Relaxed surfaces of Sr2LaCu4O8 (Cmmm)

Miller indices refer to the conventional cell with roughly a = 3.9 Å, b = 27.1 Å, c = 3.8 Å. A slab's termination, or an adsorbate's site, needn't be the most stable one. Unless it was free, the lattice is the bulk crystal's, which may come from another functional.

A (010) slab (8 Cu, 2 La, 16 O and 4 Sr atoms), relaxed in r2SCAN with the first 10 atoms held:
30
Lattice="5.4278 0 0 -0.0806 5.4272 0 0 0 27.2186" pbc="T T F"
O 2.714 0 11.765
O -0.04 2.714 11.765
Cu 1.337 1.357 11.854
Cu 4.01 4.07 11.854
O 1.337 1.357 13.659
O 4.01 4.07 13.659
Sr 4.051 1.357 13.924
Sr 1.296 4.07 13.924
Cu 1.337 1.357 15.767
Cu 4.01 4.07 15.767
O -0.039 2.712 7.985
O 2.635 5.426 7.985
Sr 2.676 2.712 8.206
Sr -0.079 5.425 8.206
Cu -0.038 2.712 9.867
Cu 2.635 5.425 9.867
O 1.339 1.355 9.96
O 4.012 4.068 9.96
O 0 0 15.936
O 2.714 0 15.923
O -0.04 2.714 15.923
O 2.673 2.714 15.936
La 4.051 1.357 17.663
La 1.296 4.071 17.663
O 0 0 19.107
O 2.714 0 19.134
O -0.04 2.714 19.134
O 2.674 2.714 19.107
Cu 1.337 1.357 19.429
Cu 4.01 4.071 19.429

A (021) slab (24 Cu, 6 La, 48 O and 12 Sr atoms), relaxed in r2SCAN:
90
Lattice="7.7329 0 0 -1.9331 13.9522 0 0 0 25.7475" pbc="T T F"
O 0 1.027 7.746
O 3.866 1.027 7.746
Cu 1.933 1.462 7.894
Cu 5.8 1.462 7.894
O 0 11.195 8.613
O 3.867 11.195 8.613
Sr 1.933 9.304 8.7
Sr 5.8 9.304 8.7
O 1.933 3.101 8.853
O 5.8 3.101 8.853
Cu 1.933 4.886 9.009
Cu 5.8 4.886 9.009
La 1.933 12.929 9.012
La 5.8 12.929 9.012
O 0 5.004 9.21
O 3.867 5.004 9.21
O 1.933 6.757 9.391
O 5.8 6.757 9.391
O 1.933 0.288 9.573
O 5.8 0.288 9.573
Cu 0 6.794 9.621
Cu 3.867 6.794 9.621
O 0 8.558 10.086
O 3.867 8.558 10.086
Sr 0 2.476 10.237
Sr 3.867 2.476 10.237
Cu 0 10.746 10.533
Cu 3.867 10.746 10.533
O 1.933 10.863 10.572
O 5.8 10.863 10.572
O 1.933 13.88 11.367
O 5.8 13.88 11.367
Cu 1.933 0.07 11.456
Cu 5.8 0.07 11.456
O 1.933 2.18 12.145
O 5.8 2.18 12.145
Sr 1.933 8.355 12.053
Sr 5.8 8.355 12.053
O 0 10.355 12.45
O 3.867 10.355 12.45
Cu 1.933 3.945 12.607
Cu 5.8 3.945 12.607
O 0 4.02 12.678
O 3.867 4.02 12.678
La 1.933 11.872 12.874
La 5.8 11.872 12.874
Cu 0 5.846 13.14
O 1.933 5.772 13.07
Cu 3.867 5.846 13.14
O 5.8 5.772 13.07
O 0 13.389 13.297
O 3.867 13.388 13.297
O 0 7.612 13.602
O 3.867 7.612 13.602
Sr 0 1.437 13.695
Sr 3.866 1.437 13.695
Cu 0 9.722 14.292
Cu 3.867 9.722 14.292
O 1.933 9.864 14.381
O 5.8 9.864 14.381
O 1.933 12.881 15.175
O 5.8 12.881 15.175
Cu 0 12.998 15.215
Cu 3.867 12.998 15.215
Sr 1.933 7.315 15.51
Sr 5.8 7.315 15.51
O 1.933 1.234 15.662
O 5.8 1.234 15.662
Cu 1.933 2.998 16.127
Cu 5.8 2.998 16.127
O 0 9.504 16.174
O 3.867 9.504 16.174
O 0 3.035 16.356
O 3.866 3.035 16.356
O 1.933 4.788 16.538
O 5.8 4.788 16.538
Cu 0 4.906 16.738
Cu 3.867 4.906 16.738
La 1.933 10.815 16.735
La 5.8 10.815 16.735
O 0 6.691 16.894
O 3.867 6.691 16.894
Sr 0 0.488 17.048
Sr 3.866 0.488 17.048
O 0 12.549 17.134
O 3.867 12.549 17.134
Cu 0 8.33 17.854
Cu 3.867 8.33 17.854
O 1.933 8.764 18.001
O 5.8 8.765 18.001

A (061) slab (32 Cu, 8 La, 64 O and 16 Sr atoms), relaxed in r2SCAN with the first 56 atoms held:
120
Lattice="7.7329 0 0 -1.9331 17.6283 0 0 0 27.9551" pbc="T T F"
O 0 1.59 11.488
O 3.866 1.59 11.488
Cu 0 10.877 11.89
O 1.933 10.945 11.948
Cu 3.867 10.877 11.89
O 5.8 10.945 11.948
Sr 1.934 8.066 11.999
Sr 5.8 8.066 11.999
O 1.933 5.281 12.13
O 5.8 5.281 12.13
Cu 0 5.428 12.254
Cu 3.867 5.428 12.254
La 1.933 2.811 12.527
La 5.8 2.811 12.527
Cu 0 0.193 12.8
Cu 3.866 0.193 12.8
O 1.933 0.34 12.925
O 5.8 0.34 12.925
O 0 12.305 13.106
O 3.867 12.305 13.106
Sr 0 15.183 13.056
Sr 3.867 15.183 13.056
Cu 1.933 12.373 13.164
Cu 5.8 12.373 13.164
O 0 4.031 13.566
O 3.867 4.031 13.566
O 0 7.033 13.621
O 3.867 7.033 13.621
O 1.933 13.747 14.334
O 5.8 13.747 14.334
O 1.933 16.749 14.389
O 5.8 16.749 14.389
Cu 0 8.407 14.791
Cu 3.867 8.407 14.791
O 1.933 8.475 14.849
O 5.8 8.475 14.849
Sr 1.934 5.597 14.899
Sr 5.8 5.597 14.899
O 1.933 2.812 15.03
O 5.8 2.812 15.03
Cu 0 2.958 15.155
Cu 3.867 2.958 15.155
La 1.933 0.341 15.428
La 5.8 0.341 15.428
Cu 1.933 15.352 15.701
Cu 5.8 15.352 15.701
O 0 15.498 15.826
O 3.867 15.498 15.826
O 0 9.835 16.007
O 3.867 9.835 16.007
Sr 0 12.714 15.956
Sr 3.867 12.714 15.956
Cu 1.933 9.903 16.065
Cu 5.8 9.903 16.065
O 0 1.561 16.467
O 3.867 1.561 16.467
O 0 11.608 8.401
O 3.867 11.608 8.399
O 0 4.297 8.805
O 3.866 4.297 8.805
O 1.933 7.876 9.098
O 5.8 7.876 9.097
Cu 0 13.179 9.192
Cu 3.867 13.181 9.188
Sr 1.934 10.573 9.27
Sr 5.8 10.573 9.27
Cu 0 7.971 9.423
Cu 3.867 7.971 9.423
O 1.934 13.251 9.386
O 5.8 13.251 9.385
La 1.933 5.348 9.497
La 5.8 5.348 9.498
Cu 0 2.804 9.933
Cu 3.866 2.804 9.933
O 1.933 2.71 10.053
O 5.8 2.711 10.053
O 0 14.803 10.194
O 3.867 14.808 10.185
Cu 1.934 14.814 10.329
Cu 5.8 14.814 10.329
Sr 1.933 0.011 10.435
Sr 5.8 0.011 10.434
O 0 6.554 10.747
O 3.867 6.554 10.747
O 0 9.41 10.817
O 3.867 9.41 10.817
O 1.934 16.323 11.343
O 5.8 16.323 11.343
O 0 4.457 16.612
O 3.866 4.457 16.612
O 1.933 11.37 17.138
O 5.8 11.37 17.138
O 1.933 14.226 17.208
O 5.8 14.226 17.208
Sr 1.933 3.141 17.521
Sr 5.8 3.14 17.521
Cu 0.001 5.966 17.626
Cu 3.866 5.966 17.626
O 1.933 5.972 17.77
O 5.8 5.977 17.761
O 1.933 0.441 17.902
O 5.8 0.442 17.902
Cu 0 0.347 18.022
Cu 3.867 0.347 18.022
Cu 1.933 12.809 18.532
Cu 5.8 12.809 18.532
La 0 15.432 18.458
La 3.867 15.432 18.458
O 0 7.528 18.57
O 3.867 7.529 18.569
Sr 0 10.206 18.685
Sr 3.866 10.207 18.685
Cu 1.933 7.599 18.767
Cu 5.8 7.601 18.763
O 0 12.903 18.858
O 3.867 12.904 18.858
O 1.934 16.483 19.15
O 5.8 16.483 19.15
O 1.933 9.171 19.556
O 5.8 9.172 19.554

A (151) slab (24 Cu, 6 La, 48 O and 12 Sr atoms), relaxed in r2SCAN:
90
Lattice="5.4278 0 0 1.4578 15.0391 0 0 0 30.9549" pbc="T T F"
O 5.604 10.302 8.456
Cu 4.485 11.728 8.49
O 4.335 0.561 8.994
O 2.796 11.044 8.988
Sr 1.607 13.504 9.013
O 4.169 13.461 8.973
La 3.934 8.806 9.336
Cu 4.258 2.245 9.627
Cu 2.803 0.025 9.864
O 2.668 6.805 9.967
O 5.245 6.907 9.97
Cu 1.293 10.421 9.994
O 4.346 3.899 10.247
Sr 1.344 4.444 10.345
O 2.662 1.707 10.682
Cu 3.982 6.081 11.009
O 2.78 14.578 11.04
O 5.248 9.725 11.153
O 1.226 12.358 11.24
O 2.576 9.679 11.26
Sr 3.964 12.137 11.343
La 1.227 7.682 11.74
Cu 1.241 1.267 11.821
Cu 6.726 13.956 12.123
O 2.636 5.556 12.265
O 5.313 5.658 12.316
O 1.243 2.927 12.566
Cu 3.934 9.262 12.565
Sr 3.971 3.14 12.669
O 5.293 0.578 13.004
O 5.343 13.46 13.34
Cu 1.208 4.817 13.464
Sr 1.217 10.889 13.484
O 3.935 11.142 13.639
O 2.567 8.499 13.747
O 5.29 8.511 13.696
Cu 3.884 0.104 14.181
La 3.903 6.466 14.236
Cu 3.948 12.77 14.475
O 5.244 4.408 14.777
O 2.529 4.454 14.79
O 3.871 1.731 14.983
Cu 1.171 8.068 15.032
Sr 1.161 1.979 15.091
O 3.977 14.467 15.297
O 2.508 12.288 15.66
Cu 3.853 3.65 15.923
Sr 3.864 9.739 15.865
O 1.152 9.987 15.972
O 2.495 7.264 16.165
O 5.208 7.31 16.178
Cu 2.536 13.987 16.481
La 1.121 5.252 16.719
Cu 1.141 11.613 16.776
O 2.457 3.219 17.208
O 1.089 0.576 17.316
O 5.162 3.207 17.259
Sr 3.808 0.828 17.472
Cu 3.816 6.902 17.491
O 6.569 13.297 17.616
O 5.16 11.139 17.954
Sr 1.053 8.579 18.287
Cu 1.091 2.456 18.39
O 3.781 8.791 18.39
O 5.139 6.061 18.64
O 2.389 6.161 18.69
Cu 5.185 12.801 18.834
Cu 3.782 10.452 19.134
La 3.797 4.035 19.215
Sr 2.518 14.62 19.612
O 2.448 2.039 19.696
O 5.257 14.399 19.716
O 5.204 1.993 19.802
Cu 1.042 5.637 19.946
O 3.7 12.179 19.917
O 2.359 10.014 20.27
Sr 3.682 7.271 20.61
O 6.108 7.818 20.709
Cu 3.731 1.297 20.961
O 5.206 4.811 20.985
O 2.356 4.913 20.988
Cu 2.22 11.693 21.09
Cu 6.195 9.472 21.329
La 1.09 2.913 21.619
Sr 4.874 13.253 21.942
O 2.228 0.675 21.968
O 6.117 11.158 21.96
O 2.311 13.295 21.984
O 4.849 1.417 22.5
Cu 1.997 15.029 22.463

A (041) slab (32 Cu, 8 La, 64 O and 16 Sr atoms, net moment 0.4 μB), relaxed in r2SCAN with the first 48 atoms held:
120
Lattice="7.7329 0 0 1.9334 15.4337 0 0 0 29.4661" pbc="T T F"
O 1.933 0.592 12.269
O 5.8 0.592 12.269
Cu 3.866 9.153 12.748
Cu 7.733 9.153 12.748
O 1.933 9.32 12.843
O 5.8 9.32 12.843
O 3.867 13.066 12.779
O 7.733 13.066 12.779
Cu 1.933 2.161 13.159
O 3.867 2.239 13.203
Cu 5.8 2.161 13.159
O 7.733 2.239 13.203
Sr 1.933 6.61 13.495
Sr 5.8 6.61 13.495
Sr 1.934 14.855 13.794
Sr 5.8 14.855 13.794
O 1.933 3.792 14.085
O 5.8 3.792 14.085
Cu 3.867 3.87 14.129
Cu 7.733 3.87 14.129
O 1.933 12.144 14.446
O 5.8 12.144 14.446
O 3.866 8.399 14.51
O 7.733 8.399 14.51
Cu 3.867 12.311 14.541
Cu 7.733 12.311 14.541
O 3.867 5.439 15.02
O 7.733 5.439 15.02
La 1.933 9.792 15.301
La 5.8 9.792 15.301
O 3.867 14.145 15.581
O 7.733 14.145 15.581
Cu 3.866 7.273 16.061
Cu 7.733 7.273 16.061
O 3.867 11.186 16.092
O 7.733 11.186 16.092
O 1.933 7.44 16.156
O 5.8 7.44 16.156
Cu 1.933 0.281 16.472
Cu 5.8 0.281 16.472
O 3.867 0.358 16.516
O 7.733 0.358 16.516
Sr 1.933 4.729 16.807
Sr 5.8 4.729 16.807
Sr 1.934 12.974 17.107
Sr 5.8 12.974 17.107
O 1.933 1.912 17.398
O 5.8 1.912 17.398
O 3.866 0.54 7.751
O 7.733 0.54 7.751
Cu 1.933 0.912 8.035
Cu 5.8 0.912 8.035
O 3.867 12.391 8.038
O 7.733 12.391 8.038
La 1.933 13.645 8.472
La 5.8 13.645 8.472
O 1.933 2.315 9.303
O 5.8 2.315 9.303
Cu 3.867 11.168 9.4
Cu 7.733 11.168 9.4
O 1.933 11.119 9.537
O 5.8 11.119 9.537
O 3.867 14.994 9.466
O 7.733 14.994 9.466
Cu 1.933 3.999 9.88
Cu 5.8 3.999 9.88
O 3.866 4.069 10.098
O 7.733 4.069 10.098
Sr 3.866 1.316 10.516
Sr 7.733 1.316 10.516
Sr 1.933 8.497 10.464
Sr 5.8 8.497 10.464
O 1.933 5.74 10.688
O 5.8 5.74 10.688
Cu 3.866 5.734 10.853
Cu 7.733 5.734 10.853
O 3.867 10.187 11.049
O 7.733 10.187 11.049
O 1.933 13.951 11.016
O 5.8 13.951 11.016
Cu 3.867 14.189 11.163
Cu 7.733 14.189 11.163
O 3.866 7.356 11.679
O 7.733 7.356 11.679
La 1.933 11.717 11.949
La 5.8 11.717 11.949
Cu 3.867 2.025 17.387
Cu 7.733 2.025 17.387
O 1.933 10.166 17.782
O 5.8 10.166 17.782
Cu 3.867 10.278 17.838
Cu 7.733 10.278 17.838
O 3.867 6.638 17.863
O 7.733 6.638 17.864
O 3.866 3.685 18.159
O 7.733 3.685 18.159
La 1.933 7.804 18.721
La 5.8 7.804 18.721
O 3.867 12.227 18.87
O 7.733 12.227 18.87
Cu 3.866 5.269 19.355
Cu 7.733 5.269 19.355
O 1.933 5.473 19.602
O 5.8 5.473 19.602
O 3.867 9.317 19.574
O 7.733 9.317 19.574
Cu 3.867 13.861 19.693
Cu 7.733 13.861 19.693
Sr 1.933 2.751 19.926
Sr 5.8 2.751 19.926
O 1.934 13.858 19.867
O 5.8 13.858 19.867
Sr 1.934 11.181 20.015
Sr 5.8 11.181 20.015
O 1.933 0.11 20.404
O 5.8 0.11 20.404
Cu 3.867 0.223 20.547
Cu 7.733 0.223 20.547
O 3.867 1.935 20.984
O 7.733 1.935 20.984
